Relaxed structures: ZnSe0.5Te0.5/ZnS0.6875Se0.3125 on GaAs(001)

Each layer is strained to the substrate's lattice, and an alloy is one quasirandom cell.

A superlattice of the two layers (S18Se20Te10Zn48), relaxed in r2SCAN:
96
Lattice="7.9917 0 0 0 7.9917 0 0 0 33.9379" pbc="T T T"
Zn 7.933 3.977 0.742
Zn 7.978 0.019 0.771
Zn 4.057 4.012 0.761
Zn 3.991 7.983 0.796
Se 1.977 0.03 2.225
Se 5.998 0.017 2.219
Se 6.005 3.983 2.243
Te 1.987 3.996 2.312
Zn 6.06 6.006 3.627
Zn 5.991 1.989 3.696
Zn 1.989 1.891 3.823
Zn 1.912 6.137 3.759
Se 4.028 1.942 5.196
Se 7.947 1.975 5.195
Te 4.026 6.026 5.245
Se 7.942 6.054 5.199
Zn 7.971 4.018 6.57
Zn 7.902 0.023 6.692
Zn 3.987 3.865 6.684
Zn 4.092 0.102 6.814
Te 1.965 0.033 8.296
Se 6.033 0.058 8.279
Te 1.951 3.955 8.273
Te 6.015 3.979 8.282
Zn 5.993 6.12 9.756
Zn 6.077 1.916 9.874
Zn 2.013 5.979 9.874
Zn 1.876 2.002 9.99
Te 4.016 1.978 11.466
Se 7.936 1.957 11.468
Te 4.04 6.046 11.471
Te 7.959 6.029 11.453
Zn 7.883 3.899 12.932
Zn 7.978 0.09 13.064
Zn 4.137 4.011 13.057
Zn 3.978 0.022 13.18
Te 1.972 3.978 14.483
Se 6.021 0.038 14.558
Se 1.948 0.055 14.559
Se 6.049 3.961 14.557
Zn 6.105 5.999 15.937
Zn 1.873 6.074 15.99
Zn 2.005 1.962 16.111
Zn 6.007 1.993 16.057
Se 0 2.001 17.52
Se 4.014 2.004 17.51
Te 4.001 5.993 17.461
Se 7.978 5.993 17.519
Zn 0.045 0.005 18.936
Zn 3.957 0.074 18.997
Zn 3.999 3.929 19.034
Zn 0.01 3.988 18.974
S 1.988 0.007 20.28
Se 6.012 0.007 20.324
S 1.991 3.977 20.292
S 6.012 3.978 20.301
Zn 1.985 1.982 21.58
Zn 5.992 5.921 21.639
Zn 2.011 5.995 21.559
Zn 6.016 2.058 21.66
S 0.03 1.988 22.895
S 3.976 1.989 22.87
S 0.031 5.983 22.864
S 3.976 5.983 22.887
Zn 0.072 3.994 24.13
Zn 3.926 3.972 24.145
Zn 3.994 0.003 24.169
Zn 0.017 7.97 24.157
S 6.011 0.001 25.447
S 1.99 3.972 25.468
Se 6.005 3.977 25.466
S 1.996 7.988 25.457
Zn 1.997 5.977 26.713
Zn 6.068 1.919 26.824
Zn 1.946 1.985 26.761
Zn 6.006 6.056 26.78
Se 3.982 1.989 28.144
S 0.032 1.989 28.151
Se 0.028 5.985 28.164
Se 3.977 5.981 28.151
Zn 0.086 0.06 29.498
Zn 0.012 3.922 29.53
Zn 3.907 7.985 29.543
Zn 3.994 3.98 29.578
Se 6.002 0.002 30.815
S 1.991 3.981 30.85
S 6.007 3.978 30.835
S 1.987 0.007 30.882
Zn 1.98 5.975 32.141
Zn 2.011 2.011 32.155
Zn 5.977 2.035 32.167
Zn 6.007 5.942 32.152
S 3.998 1.999 33.444
S 7.985 1.998 33.412
S 3.998 5.996 33.414
S 7.985 5.993 33.435
